Relaxed structures from a DFT study of Au on Zr's site in HfZrO4 (P21)

They can include metastable forms and reference structures, such as a clean host or a free molecule. Learned potentials proposed many of the starting structures, and made any amorphous part.

A periodic cell (AuHf16O64Zr15, charge +1), relaxed in HSE06:
96
Lattice="-0.0046 0 10.5321 10.0993 0 5.2652 -0.0023 10.1551 5.266" pbc="T T T"
O 2.183 0.609 1.96
Au 1.248 2.325 2.206
O 2.739 3.196 3.249
O 0.23 1.406 3.703
O 5.277 1.256 3.855
O 0.182 6.4 3.861
O 2.845 5.813 4.54
O 2.903 0.702 4.551
O 7.946 0.738 4.559
Hf 3.826 2.502 5.09
Hf 1.163 5.094 5.458
O 2.196 3.292 5.979
O 7.271 3.312 5.976
O 2.215 8.363 5.971
O 10.005 1.311 6.418
O 4.871 1.276 6.462
O 4.864 6.344 6.461
O 4.869 3.808 6.675
O 2.209 0.732 7.178
O 7.263 0.76 7.161
O 2.175 5.832 7.214
O 7.214 5.785 7.186
Zr 1.199 2.54 7.741
Zr 6.238 2.572 7.722
Zr 6.268 7.578 7.738
Zr 1.188 7.651 7.734
Zr 8.912 0.008 8.058
Zr 3.86 5.085 8.058
Zr 8.932 5.074 8.138
Zr 3.962 10.116 8.096
O 2.867 3.273 8.648
O 7.891 3.273 8.621
O 2.897 8.319 8.613
O 7.927 8.378 8.608
O 0.175 1.273 9.067
O 5.262 1.272 9.118
O 5.206 6.347 9.114
O 0.2 6.377 9.139
O 5.249 3.812 9.309
O 0.195 8.944 9.313
O 5.249 8.878 9.338
O 0.138 3.83 9.405
O 10.081 3.969 9.546
O 2.887 0.73 9.815
O 7.967 0.714 9.81
O 7.859 5.895 9.812
O 2.861 5.78 9.855
Hf 3.947 2.513 10.33
Hf 8.914 2.57 10.382
Hf 3.873 7.597 10.368
Hf 8.921 7.639 10.362
Hf 1.161 5.095 10.723
Hf 6.218 5.092 10.698
Hf 1.225 10.15 10.691
Hf 6.239 10.153 10.708
O 2.162 3.165 11.207
O 7.231 3.304 11.249
O 2.199 8.359 11.237
O 7.251 8.373 11.259
O 4.869 1.251 11.744
O 9.959 1.271 11.67
O 4.86 6.345 11.749
O 9.898 6.374 11.758
O 4.835 3.803 11.918
O 9.93 8.929 11.912
O 4.885 8.884 11.951
O 9.933 3.806 12.067
O 7.25 0.766 12.432
O 2.176 5.823 12.438
O 7.22 5.802 12.453
Zr 6.202 2.556 12.981
Zr 1.182 7.617 12.998
Zr 6.241 7.609 13.006
Zr 8.924 0.003 13.283
Zr 3.827 5.077 13.309
Zr 8.918 5.112 13.349
Zr 3.891 10.148 13.316
O 7.87 3.289 13.892
O 2.867 8.357 13.881
O 7.941 8.351 13.872
O 5.214 6.332 14.371
O 5.125 3.791 14.576
O 0.191 8.9 14.561
O 5.25 8.881 14.594
O 7.89 5.846 15.087
Hf 8.871 2.539 15.573
Hf 3.891 7.597 15.617
Hf 8.938 7.628 15.628
Hf 1.214 10.096 15.875
Hf 6.209 5.078 15.962
Hf 6.259 10.136 15.968
O 7.27 8.368 16.517
O 9.887 6.325 17.008
O 4.909 8.87 17.222
O 9.937 8.882 17.2
O 10.073 3.804 17.393

A periodic cell (AuHf16O64Zr15, net moment 1 μB), relaxed in HSE06:
96
Lattice="-0.0046 0 10.5321 10.0993 0 5.2652 -0.0023 10.1551 5.266" pbc="T T T"
O 2.155 0.302 1.94
Au 1.331 2.308 2.354
O 2.826 3.181 3.328
O 0.281 1.365 3.824
O 0.177 6.396 3.85
O 5.291 1.265 3.89
O 0.029 3.944 4.184
O 2.85 5.792 4.548
O 2.913 0.686 4.562
O 7.96 0.719 4.6
Hf 3.847 2.511 5.115
Hf 1.204 0.022 5.443
Hf 1.149 5.098 5.436
Hf 6.252 0.001 5.46
O 7.162 3.23 5.937
O 2.158 8.287 5.922
O 2.177 3.278 5.981
O 4.861 1.261 6.496
O 10.027 1.34 6.504
O 4.859 6.336 6.463
O 4.835 3.807 6.689
O 2.187 0.727 7.197
O 7.25 0.727 7.2
O 2.15 5.804 7.213
O 7.209 5.77 7.18
Zr 1.174 2.565 7.737
Zr 6.219 2.56 7.729
Zr 6.258 7.57 7.734
Zr 1.188 7.663 7.717
Zr 8.944 0.035 8.072
Zr 3.835 5.083 8.078
Zr 8.948 5.056 8.067
Zr 3.976 10.097 8.128
O 7.9 3.247 8.6
O 2.922 8.254 8.604
O 7.917 8.37 8.597
O 2.869 3.249 8.655
O 0.172 1.29 9.115
O 5.206 6.34 9.117
O 0.181 6.385 9.128
O 5.245 1.27 9.15
O 0.199 3.83 9.292
O 5.236 3.807 9.325
O 0.202 8.938 9.309
O 5.251 8.873 9.347
O 2.864 0.73 9.843
O 7.969 0.717 9.833
O 7.86 5.867 9.804
O 2.853 5.755 9.867
Hf 8.905 7.624 10.347
Hf 3.901 2.527 10.362
Hf 8.925 2.585 10.37
Hf 3.859 7.583 10.378
Hf 1.105 5.086 10.732
Hf 6.22 5.086 10.696
O 7.227 3.288 11.246
O 7.224 8.341 11.243
O 2.188 8.361 11.233
O 2.149 3.199 11.299
O 9.929 1.299 11.723
O 4.851 6.336 11.75
O 9.892 6.377 11.748
O 4.836 1.252 11.779
O 4.843 3.8 11.936
O 9.885 8.924 11.901
O 9.907 3.826 11.993
O 4.875 8.881 11.963
O 7.22 0.753 12.457
O 2.145 5.802 12.455
O 7.214 5.8 12.454
Zr 6.211 2.562 13.005
Zr 1.166 7.64 12.991
Zr 6.236 7.615 13.008
Zr 8.911 0.028 13.319
Zr 3.82 5.071 13.313
Zr 8.92 5.117 13.333
Zr 3.876 10.15 13.336
O 7.892 3.296 13.897
O 2.875 8.344 13.871
O 7.938 8.36 13.863
O 5.205 6.337 14.37
O 5.149 3.802 14.583
O 0.176 8.902 14.552
O 5.245 8.885 14.603
O 7.891 5.843 15.089
Hf 8.915 2.597 15.621
Hf 3.881 7.59 15.617
Hf 8.93 7.65 15.618
Hf 1.164 10.115 15.891
Hf 6.209 5.062 15.96
Hf 6.243 10.149 15.979
O 7.252 8.364 16.51
O 9.915 6.419 17.011
O 9.732 3.926 17.058
O 4.894 8.863 17.221
O 9.922 8.931 17.198

A periodic cell (AuHf16O64Zr15, charge -1), relaxed in HSE06:
96
Lattice="-0.0046 0 10.5321 10.0993 0 5.2652 -0.0023 10.1551 5.266" pbc="T T T"
Au 1.354 2.362 2.368
O 2.86 3.203 3.337
O 0.289 1.399 3.849
O 0.186 6.423 3.846
O 5.273 1.276 3.889
O 0.011 3.991 4.206
O 2.886 5.745 4.544
O 2.906 0.683 4.562
O 7.95 0.732 4.593
Hf 3.857 2.524 5.104
Hf 6.236 0.013 5.441
Hf 1.191 0.054 5.441
Hf 1.158 5.138 5.449
O 2.064 8.079 5.78
O 7.152 3.224 5.931
O 2.168 3.27 5.972
O 4.855 1.266 6.501
O 10.059 1.369 6.513
O 4.865 6.333 6.461
O 4.835 3.812 6.69
O 2.178 0.724 7.213
O 7.253 0.734 7.19
O 2.148 5.779 7.233
O 7.21 5.783 7.182
O 2.082 10.05 7.255
Zr 1.175 2.584 7.738
Zr 6.221 2.562 7.725
Zr 6.248 7.585 7.731
Zr 1.232 7.746 7.673
Zr 3.88 0.003 8.075
Zr 8.967 0.081 8.068
Zr 3.837 5.094 8.087
Zr 8.955 5.072 8.063
Zr 3.883 10.052 8.1
O 2.886 3.23 8.646
O 7.909 3.253 8.59
O 2.99 8.113 8.606
O 7.915 8.381 8.59
O 0.169 1.317 9.125
O 5.23 6.339 9.125
O 0.204 6.428 9.129
O 5.242 1.276 9.154
O 5.246 3.808 9.331
O 0.221 3.854 9.28
O 5.236 8.882 9.337
O 0.205 8.975 9.297
O 7.964 0.733 9.831
O 7.869 5.874 9.806
O 2.867 0.718 9.887
O 2.886 5.714 9.897
Hf 8.907 7.643 10.344
Hf 3.896 2.543 10.373
Hf 8.932 2.605 10.373
Hf 3.873 7.572 10.398
Hf 6.235 0.002 10.712
Hf 1.104 5.115 10.731
Hf 6.236 5.089 10.699
O 7.23 3.289 11.248
O 7.199 8.335 11.22
O 2.183 8.372 11.209
O 2.16 3.247 11.304
O 9.918 1.323 11.739
O 4.806 1.246 11.784
O 4.868 6.331 11.757
O 9.889 6.4 11.758
O 4.859 3.794 11.941
O 9.818 8.942 11.868
O 9.911 3.849 11.995
O 4.874 8.892 11.963
O 7.21 0.753 12.456
O 2.148 5.831 12.46
O 7.23 5.811 12.456
Zr 6.211 2.554 13.024
Zr 6.253 7.63 13.004
Zr 1.164 7.672 12.985
Zr 8.916 0.052 13.33
Zr 3.823 5.067 13.31
Zr 8.949 5.152 13.334
O 2.9 8.343 13.839
O 7.901 3.311 13.895
O 7.943 8.384 13.856
O 5.216 6.344 14.365
O 0.176 8.932 14.538
O 5.174 3.814 14.583
O 5.25 8.893 14.592
O 7.9 5.869 15.088
Hf 8.928 2.612 15.614
Hf 3.881 7.568 15.594
Hf 8.94 7.677 15.604
Hf 1.179 10.09 15.944
Hf 6.225 5.066 15.961
O 7.246 8.372 16.504
O 9.672 3.989 17.002
O 9.922 6.458 17.015
O 4.868 8.85 17.193
O 9.917 8.96 17.186

A periodic cell (AuHf16O64Zr15, charge -2, net moment 1 μB), relaxed in HSE06:
96
Lattice="-0.0046 0 10.5321 10.0993 0 5.2652 -0.0023 10.1551 5.266" pbc="T T T"
Au 1.384 2.382 2.382
O 2.987 3.255 3.36
O 0.197 6.41 3.84
O 0.192 1.309 3.926
O 5.263 1.276 3.888
O 0.022 3.97 4.2
O 2.894 5.752 4.549
O 2.896 0.693 4.563
O 7.925 0.724 4.568
Hf 3.878 2.546 5.09
Hf 6.232 0.011 5.444
Hf 1.163 0.057 5.426
Hf 1.168 5.118 5.44
O 2.068 8.085 5.788
O 7.175 3.215 5.944
O 2.171 3.257 5.957
O 4.851 1.262 6.501
O 9.95 1.277 6.471
O 4.874 6.332 6.46
O 4.855 3.813 6.681
O 2.163 0.711 7.209
O 7.229 0.711 7.196
O 2.159 5.769 7.222
O 7.226 5.781 7.191
O 2.053 10.061 7.269
Zr 6.228 2.545 7.727
Zr 1.186 2.576 7.739
Zr 6.246 7.59 7.728
Zr 1.236 7.726 7.675
Zr 3.866 0.009 8.076
Zr 8.965 0.069 8.071
Zr 3.849 5.09 8.079
Zr 8.969 5.053 8.057
Zr 3.861 10.063 8.102
O 2.917 3.22 8.59
O 7.91 3.242 8.59
O 2.992 8.129 8.602
O 7.919 8.361 8.587
O 0.171 1.31 9.125
O 5.228 1.267 9.145
O 5.245 6.338 9.118
O 0.202 6.408 9.115
O 0.236 3.841 9.278
O 5.253 3.809 9.328
O 0.202 8.931 9.297
O 5.235 8.886 9.333
O 7.907 0.722 9.83
O 7.888 5.856 9.811
O 2.845 0.732 9.893
O 2.892 5.752 9.861
Hf 8.911 7.627 10.346
Hf 3.884 2.559 10.374
Hf 8.94 2.572 10.361
Hf 3.869 7.575 10.391
Hf 6.214 -0.001 10.71
Hf 1.142 5.103 10.726
Hf 6.25 5.078 10.699
O 2.243 3.369 11.204
O 7.199 8.328 11.213
O 2.18 8.371 11.203
O 7.245 3.276 11.25
O 4.887 6.333 11.739
O 9.899 6.372 11.748
O 4.795 1.251 11.784
O 9.897 1.313 11.774
O 4.901 3.801 11.946
O 9.821 8.89 11.885
O 9.927 3.835 11.988
O 4.867 8.89 11.963
O 7.196 0.729 12.457
O 7.241 5.804 12.459
O 2.178 5.862 12.454
Zr 6.23 2.553 13.03
Zr 6.25 7.625 12.999
Zr 1.17 7.671 12.976
Zr 8.909 0.048 13.335
Zr 3.836 5.051 13.317
Zr 8.958 5.125 13.328
O 2.895 8.348 13.843
O 7.934 3.281 13.887
O 7.936 8.36 13.859
O 5.223 6.349 14.365
O 0.167 8.927 14.545
O 5.267 3.82 14.59
O 5.24 8.89 14.589
O 7.916 5.844 15.089
Hf 8.95 2.588 15.636
Hf 3.873 7.569 15.598
Hf 8.937 7.655 15.604
Hf 6.246 5.063 15.969
Hf 1.146 10.103 15.962
O 7.234 8.354 16.497
O 9.701 3.974 17.006
O 9.93 6.446 17.015
O 4.856 8.85 17.195
O 9.908 8.952 17.181

A periodic cell (AuHf16O64Zr15, charge -3), relaxed in HSE06:
96
Lattice="-0.0046 0 10.5321 10.0993 0 5.2652 -0.0023 10.1551 5.266" pbc="T T T"
O 1.967 0.019 2.102
O 2.928 3.431 3.491
O 0.19 6.403 3.825
O 5.223 1.282 3.864
O 0.123 1.244 3.977
O 0.021 3.948 4.192
O 7.855 0.747 4.522
O 2.886 0.711 4.577
O 2.874 5.838 4.565
Hf 3.866 2.566 5.067
Hf 1.132 0.07 5.407
Hf 1.185 5.074 5.417
Hf 6.22 0.016 5.456
O 2.108 8.183 5.862
O 7.206 3.229 5.968
O 2.18 3.259 6.002
O 9.731 1.138 6.419
O 4.837 1.267 6.492
O 4.868 6.336 6.461
O 4.861 3.814 6.681
O 2.139 0.707 7.211
O 7.176 0.688 7.211
O 2.166 5.769 7.21
O 7.229 5.774 7.198
Zr 6.222 2.529 7.728
Zr 6.245 7.581 7.731
Zr 1.205 7.667 7.695
Zr 1.182 2.568 7.757
Zr 3.844 0.018 8.069
Zr 8.971 0.062 8.072
Zr 8.983 5.023 8.052
Zr 3.847 5.082 8.079
Zr 3.875 10.084 8.113
O 2.924 3.206 8.6
O 7.901 3.238 8.592
O 2.962 8.196 8.589
O 7.913 8.35 8.589
O 5.206 1.272 9.128
O 5.232 6.34 9.106
O 0.17 6.386 9.1
O 0.173 1.305 9.154
O 0.26 3.836 9.305
O 5.251 3.812 9.345
O 0.194 8.887 9.301
O 5.225 8.891 9.332
O 7.852 0.735 9.812
O 2.85 5.839 9.801
O 7.882 5.845 9.814
O 2.846 0.706 9.884
Hf 8.956 2.542 10.343
Hf 8.908 7.6 10.347
Hf 3.9 2.54 10.385
Hf 3.848 7.589 10.384
Hf 6.253 5.064 10.711
Hf 1.133 5.155 10.727
O 2.426 3.652 11.194
O 7.202 8.338 11.211
O 2.165 8.387 11.197
O 7.269 3.28 11.262
O 4.896 6.338 11.708
O 9.914 6.327 11.72
O 4.856 1.237 11.757
O 9.881 1.313 11.809
O 9.841 8.817 11.915
O 4.942 3.792 11.991
O 9.941 3.82 11.995
O 4.848 8.886 11.961
O 7.205 0.704 12.447
O 2.187 5.949 12.446
Au 1.954 2.08 12.469
O 7.251 5.812 12.462
Zr 6.266 2.542 13.032
Zr 6.231 7.624 12.994
Zr 1.16 7.692 12.974
Zr 3.81 5.056 13.326
Zr 8.949 5.089 13.322
Zr 8.9 0.051 13.35
O 7.968 3.265 13.888
O 7.91 8.343 13.868
O 2.871 8.368 13.858
O 5.219 6.354 14.364
O 5.32 3.808 14.6
O 0.146 8.925 14.566
O 5.23 8.893 14.581
O 7.916 5.818 15.096
Hf 3.866 7.6 15.606
Hf 8.911 7.646 15.601
Hf 8.971 2.578 15.679
Hf 6.241 5.066 15.974
Hf 1.111 10.116 15.989
Hf 6.211 10.147 15.963
O 7.213 8.331 16.491
O 9.901 6.443 17.019
O 9.803 3.927 17.052
O 4.848 8.855 17.21
O 9.883 8.954 17.176

A periodic cell (AuHf16O64Zr15, charge +1), relaxed in DD-RSH-CAM:
96
Lattice="-0.0046 0 10.5321 10.0993 0 5.2652 -0.0023 10.1551 5.266" pbc="T T T"
O 2.214 0.636 1.944
Au 1.25 2.331 2.2
O 2.712 3.213 3.262
O 0.212 1.406 3.673
O 5.258 1.246 3.829
O 0.164 6.397 3.841
O 2.894 0.71 4.541
O 7.92 0.75 4.532
O 2.828 5.826 4.523
Hf 3.824 2.485 5.097
Hf 1.169 5.083 5.463
O 2.216 3.308 5.993
O 7.288 3.328 5.992
O 2.233 8.379 5.988
O 4.889 1.266 6.443
O 10.03 1.315 6.388
O 4.883 6.335 6.441
O 4.89 3.803 6.7
O 7.289 0.785 7.139
O 2.233 0.754 7.162
O 7.234 5.807 7.169
O 2.198 5.855 7.199
Zr 1.206 2.523 7.745
Zr 6.242 2.558 7.726
Zr 1.192 7.635 7.737
Zr 6.274 7.564 7.745
Zr 8.908 0.001 8.053
Zr 3.856 5.07 8.056
Zr 8.925 5.065 8.14
Zr 3.957 10.094 8.093
O 7.867 3.296 8.637
O 2.872 8.338 8.63
O 7.906 8.397 8.623
O 2.848 3.292 8.659
O 0.153 1.266 9.038
O 5.244 1.261 9.096
O 5.188 6.338 9.092
O 0.18 6.372 9.119
O 5.233 3.804 9.328
O 0.179 8.941 9.33
O 0.113 3.827 9.435
O 5.229 8.869 9.361
O 10.049 3.979 9.577
O 2.869 0.748 9.798
O 7.948 0.734 9.789
O 2.843 5.797 9.838
O 7.839 5.915 9.796
Hf 3.943 2.498 10.329
Hf 8.902 2.556 10.386
Hf 3.867 7.58 10.371
Hf 8.917 7.627 10.364
Hf 1.163 5.087 10.724
Hf 6.226 5.079 10.694
Hf 1.235 10.131 10.693
Hf 6.244 10.138 10.704
O 2.176 3.179 11.217
O 7.247 3.322 11.268
O 2.22 8.373 11.258
O 7.27 8.391 11.275
O 9.98 1.265 11.645
O 4.891 1.241 11.722
O 4.878 6.335 11.731
O 9.913 6.369 11.743
O 4.848 3.79 11.938
O 9.95 8.926 11.935
O 4.904 8.873 11.977
O 9.956 3.8 12.096
O -0.005 3.819 12.164
O 7.273 0.788 12.412
O 2.197 5.842 12.423
O 7.243 5.824 12.437
Zr 6.209 2.54 12.982
Zr 1.186 7.607 13.005
Zr 6.25 7.594 13.011
Zr 3.822 5.063 13.306
Zr 8.913 5.099 13.347
Zr 3.887 10.134 13.313
O 7.847 3.312 13.906
O 2.844 8.38 13.9
O 7.92 8.377 13.888
O 5.197 6.324 14.35
O 5.105 3.783 14.593
O 0.173 8.895 14.58
O 5.232 8.87 14.614
O 7.87 5.868 15.069
Hf 8.855 2.52 15.568
Hf 3.883 7.58 15.619
Hf 8.931 7.619 15.629
Hf 1.221 10.084 15.875
Hf 6.214 5.063 15.958
Hf 6.267 10.121 15.965
O 7.29 8.387 16.536
O 9.905 6.326 16.99
O 4.93 8.859 17.243
O 9.954 8.874 17.221
Zr 8.916 10.143 18.543

A periodic cell (AuHf16O64Zr15, net moment 1 μB), relaxed in DD-RSH-CAM:
96
Lattice="-0.0046 0 10.5321 10.0993 0 5.2652 -0.0023 10.1551 5.266" pbc="T T T"
O 2.182 0.282 1.917
Au 1.333 2.316 2.357
O 2.806 3.2 3.352
O 0.274 1.356 3.812
O 0.156 6.389 3.824
O 5.281 1.255 3.871
O 2.907 0.697 4.55
O 2.831 5.808 4.53
O 7.946 0.736 4.583
Hf 3.844 2.498 5.123
Hf 1.211 0.01 5.444
Hf 1.153 5.086 5.439
O 2.178 8.307 5.937
O 7.17 3.242 5.951
O 2.194 3.296 5.997
O 4.877 6.327 6.44
O 4.88 1.252 6.482
O 10.054 1.339 6.483
O 4.85 3.8 6.713
O 2.212 0.753 7.181
O 7.277 0.753 7.185
O 2.172 5.829 7.2
O 7.229 5.791 7.161
Zr 6.222 2.547 7.732
Zr 1.178 2.553 7.742
Zr 1.193 7.649 7.717
Zr 6.266 7.552 7.738
Zr 8.946 0.029 8.069
Zr 8.939 5.04 8.062
Zr 3.83 5.068 8.076
Zr 3.989 10.074 8.136
O 7.877 3.271 8.615
O 2.902 8.274 8.622
O 7.895 8.391 8.61
O 2.849 3.269 8.669
O 0.158 1.278 9.093
O 5.23 1.259 9.132
O 5.186 6.332 9.092
O 0.161 6.378 9.103
O 0.185 3.819 9.304
O 5.218 3.799 9.345
O 0.188 8.934 9.325
O 5.233 8.867 9.373
O 10.096 3.951 9.475
O 2.845 0.748 9.829
O 7.955 0.736 9.818
O 7.834 5.891 9.785
O 2.832 5.774 9.851
Hf 8.897 7.611 10.347
Hf 3.896 2.511 10.362
Hf 8.915 2.572 10.377
Hf 3.85 7.566 10.379
Hf 1.103 5.075 10.727
Hf 6.223 5.075 10.691
Hf 6.263 10.147 10.73
O 2.164 3.215 11.315
O 7.244 3.309 11.267
O 2.208 8.377 11.252
O 7.243 8.36 11.26
O 9.947 1.296 11.706
O 4.868 6.327 11.73
O 9.907 6.37 11.727
O 4.856 1.242 11.764
O 9.902 8.918 11.922
O 4.856 3.788 11.957
O 9.925 3.819 12.013
O 4.895 8.872 11.993
O 7.24 0.776 12.443
O 2.163 5.817 12.44
O 7.234 5.821 12.437
Zr 6.218 2.551 13.009
Zr 1.166 7.63 12.993
Zr 6.246 7.602 13.013
Zr 8.905 0.014 13.315
Zr 3.814 5.057 13.311
Zr 8.915 5.105 13.328
Zr 3.873 10.137 13.335
O 7.873 3.32 13.911
O 2.851 8.368 13.888
O 7.919 8.388 13.877
O 5.187 6.328 14.345
O 5.131 3.795 14.599
O 0.156 8.892 14.567
O 5.227 8.874 14.626
O 7.869 5.864 15.07
Hf 8.908 2.59 15.625
Hf 3.874 7.574 15.618
Hf 8.923 7.64 15.615
Hf 1.162 10.104 15.882
Hf 6.214 5.046 15.955
Hf 6.251 10.135 15.976
O 7.273 8.381 16.526
O 9.938 6.423 16.987
O 9.717 3.94 17.053
O 4.92 8.851 17.247
O 9.94 8.927 17.217

A periodic cell (AuHf16O64Zr15, charge -1), relaxed in DD-RSH-CAM:
96
Lattice="-0.0046 0 10.5321 10.0993 0 5.2652 -0.0023 10.1551 5.266" pbc="T T T"
Au 1.35 2.363 2.367
O 2.83 3.218 3.354
O 0.273 1.396 3.831
O 0.167 6.415 3.824
O 5.26 1.269 3.87
O 2.866 5.761 4.527
O 2.897 0.695 4.553
O 7.932 0.754 4.577
Hf 3.849 2.508 5.106
Hf 1.198 0.044 5.439
Hf 6.244 0.001 5.44
Hf 1.162 5.12 5.45
O 2.078 8.092 5.796
O 7.165 3.243 5.947
O 2.184 3.288 5.989
O 4.881 6.326 6.439
O 4.875 1.257 6.482
O 10.078 1.366 6.495
O 4.852 3.804 6.712
O 2.2 0.749 7.199
O 7.278 0.758 7.176
O 2.168 5.798 7.22
O 7.229 5.805 7.164
O 2.113 10.084 7.237
Zr 6.225 2.549 7.727
Zr 1.178 2.57 7.744
Zr 6.254 7.571 7.735
Zr 1.236 7.727 7.673
Zr 8.968 0.07 8.066
Zr 3.833 5.077 8.084
Zr 8.943 5.063 8.061
Zr 3.887 10.038 8.104
O 7.884 3.28 8.605
O 2.967 8.139 8.623
O 7.894 8.402 8.606
O 2.867 3.249 8.66
O 0.152 1.31 9.104
O 5.225 1.268 9.131
O 5.21 6.33 9.1
O 0.184 6.418 9.103
O 0.204 3.845 9.296
O 0.194 8.97 9.31
O 5.229 3.799 9.351
O 5.221 8.871 9.364
O 10.085 3.995 9.489
O 7.946 0.753 9.814
O 7.846 5.897 9.792
O 2.853 0.739 9.871
O 2.871 5.729 9.881
Hf 8.905 7.632 10.348
Hf 3.892 2.529 10.375
Hf 8.925 2.593 10.376
Hf 3.863 7.558 10.398
Hf 1.109 5.103 10.727
Hf 6.24 5.078 10.697
O 2.2 8.391 11.226
O 7.219 8.355 11.237
O 2.172 3.256 11.324
O 7.247 3.31 11.264
O 9.936 1.317 11.721
O 4.883 6.322 11.736
O 9.903 6.385 11.738
O 4.828 1.239 11.762
O 9.842 8.93 11.891
O 4.87 3.784 11.963
O 9.928 3.839 12.015
O 4.891 8.883 11.987
O 7.232 0.774 12.442
O 2.168 5.847 12.445
O 7.249 5.833 12.441
Zr 6.217 2.541 13.029
Zr 6.258 7.618 13.006
Zr 1.165 7.659 12.987
Zr 8.913 0.038 13.33
Zr 3.817 5.051 13.31
Zr 8.943 5.136 13.328
Zr 3.874 10.145 13.336
O 7.882 3.333 13.913
O 2.877 8.366 13.854
O 7.925 8.408 13.869
O 5.197 6.337 14.34
O 5.156 3.807 14.603
O 0.159 8.922 14.558
O 5.234 8.885 14.612
O 7.883 5.888 15.071
Hf 8.924 2.604 15.62
Hf 3.877 7.554 15.594
Hf 8.937 7.667 15.601
Hf 1.192 10.078 15.947
Hf 6.23 5.054 15.956
Hf 6.239 10.145 15.975
O 7.267 8.391 16.518
O 9.678 3.988 17.015
O 9.944 6.457 16.989
O 4.89 8.84 17.218
O 9.934 8.955 17.207

A periodic cell (AuHf16O64Zr15, charge -2, net moment 1 μB), relaxed in DD-RSH-CAM:
96
Lattice="-0.0046 0 10.5321 10.0993 0 5.2652 -0.0023 10.1551 5.266" pbc="T T T"
Au 1.368 2.394 2.393
O 2.965 3.282 3.388
O 0.18 6.4 3.816
O 0.167 1.295 3.92
O 5.251 1.27 3.869
O 2.874 5.773 4.533
O 2.882 0.709 4.553
O 7.905 0.744 4.553
Hf 3.873 2.529 5.091
Hf 1.167 0.046 5.428
Hf 1.172 5.099 5.442
O 2.084 8.1 5.809
O 7.191 3.233 5.96
O 2.185 3.274 5.974
O 4.891 6.325 6.438
O 4.871 1.253 6.481
O 9.957 1.264 6.451
O 4.871 3.804 6.701
O 2.185 0.736 7.195
O 7.253 0.734 7.182
O 2.179 5.789 7.209
O 7.247 5.804 7.174
O 2.09 10.113 7.247
Zr 6.229 2.53 7.728
Zr 1.187 2.558 7.747
Zr 6.254 7.575 7.731
Zr 1.232 7.706 7.675
Zr 8.966 0.052 8.067
Zr 8.959 5.045 8.056
Zr 3.848 5.077 8.072
Zr 3.868 10.055 8.105
O 2.898 3.244 8.604
O 7.887 3.267 8.603
O 2.965 8.158 8.616
O 7.898 8.382 8.603
O 0.154 1.299 9.106
O 5.212 1.26 9.12
O 5.225 6.331 9.091
O 0.183 6.395 9.089
O 0.223 3.829 9.296
O 5.235 3.802 9.348
O 0.195 8.922 9.31
O 5.218 8.876 9.358
O 10.094 3.968 9.485
O 7.884 0.743 9.81
O 2.875 5.766 9.843
O 7.864 5.877 9.796
O 2.83 0.753 9.873
Hf 8.909 7.613 10.349
Hf 3.883 2.543 10.375
Hf 8.928 2.555 10.369
Hf 3.862 7.562 10.391
Hf 1.147 5.088 10.722
Hf 6.252 5.067 10.698
Hf 6.235 10.153 10.708
O 2.261 3.377 11.224
O 7.221 8.349 11.229
O 2.198 8.389 11.219
O 7.26 3.299 11.266
O 4.906 6.329 11.714
O 9.913 6.354 11.725
O 4.817 1.245 11.762
O 9.913 1.305 11.758
O 9.845 8.876 11.905
O 4.914 3.793 11.969
O 9.947 3.824 12.011
O 4.885 8.881 11.987
O 7.218 0.75 12.444
O 7.262 5.827 12.445
O 2.199 5.877 12.438
Zr 6.235 2.54 13.033
Zr 6.254 7.613 13
Zr 1.17 7.658 12.977
Zr 8.907 0.035 13.334
Zr 3.833 5.04 13.316
Zr 8.953 5.109 13.324
Zr 3.861 10.15 13.335
O 7.916 3.304 13.901
O 2.871 8.371 13.858
O 7.917 8.381 13.872
O 5.207 6.343 14.341
O 5.252 3.812 14.609
O 0.15 8.915 14.565
O 5.223 8.884 14.61
O 7.9 5.86 15.076
Hf 8.947 2.576 15.637
Hf 3.873 7.557 15.595
Hf 8.935 7.643 15.6
Hf 6.251 5.051 15.965
Hf 1.159 10.092 15.963
Hf 6.215 10.143 15.975
O 7.255 8.373 16.51
O 9.707 3.968 17.021
O 9.954 6.442 16.988
O 4.877 8.841 17.222
O 9.924 8.945 17.202
